Relaxed structures: P4/mmm TaRu(101) on C2/m Hf2Te(001)

4 cells of TaRu(101) on 2 of Hf2Te(001), with [12-1] along [010]; the film is strained by +4.5% and −2.1% in the plane and −0.9% along its normal. The learned potential PET-MAD placed the film on the substrate, for up to three pairs of terminations. DFT then relaxed up to 6 Å on each side of the interface, with the rest of the substrate held and the rest of the film rigid, and the same atoms of each slab alone.

The strained slab of P4/mmm TaRu(101) alone (24 Ru and 24 Ta atoms), relaxed in r2SCAN+rVV10:
48
Lattice="-7.4694 0 0 -1.8674 -7.5784 0 0 0 25.6" pbc="T T F"
Ta -5.042 -7.47 7.218
Ta -2.708 -5.575 7.218
Ta -7.843 -3.682 7.218
Ta -5.509 -1.787 7.218
Ru -7.639 -6.498 7.428
Ru -5.305 -4.604 7.428
Ru -2.97 -2.71 7.428
Ru -0.636 -0.815 7.428
Ru -3.865 -6.454 9.36
Ru -1.53 -4.559 9.36
Ru -6.665 -2.665 9.361
Ru -4.331 -0.77 9.36
Ta -8.792 -7.508 9.478
Ta -6.457 -5.614 9.479
Ta -4.123 -3.719 9.479
Ta -1.789 -1.824 9.478
Ta -2.285 -5.873 11.654
Ta -7.42 -3.978 11.654
Ta -5.085 -2.084 11.654
Ta -2.752 -0.19 11.654
Ru -7.213 -6.898 11.797
Ru -4.878 -5.004 11.798
Ru -2.544 -3.11 11.798
Ru -7.679 -1.215 11.798
Ru -3.39 -6.928 13.926
Ta -5.957 -5.981 13.926
Ru -8.525 -5.034 13.926
Ta -3.623 -4.086 13.926
Ru -6.191 -3.139 13.926
Ta -1.289 -2.192 13.926
Ru -3.857 -1.244 13.926
Ta -6.424 -0.297 13.926
Ru -6.966 -7.157 16.19
Ta -2.067 -6.167 16.199
Ru -4.632 -5.263 16.19
Ta -7.202 -4.272 16.199
Ru -2.298 -3.368 16.19
Ta -4.867 -2.378 16.199
Ru -7.433 -1.474 16.19
Ta -2.533 -0.483 16.199
Ru -3.212 -7.135 18.22
Ru -8.347 -5.24 18.22
Ru -6.013 -3.346 18.22
Ru -3.679 -1.451 18.22
Ta -5.803 -6.187 18.401
Ta -3.469 -4.292 18.401
Ta -1.135 -2.397 18.401
Ta -6.27 -0.503 18.401
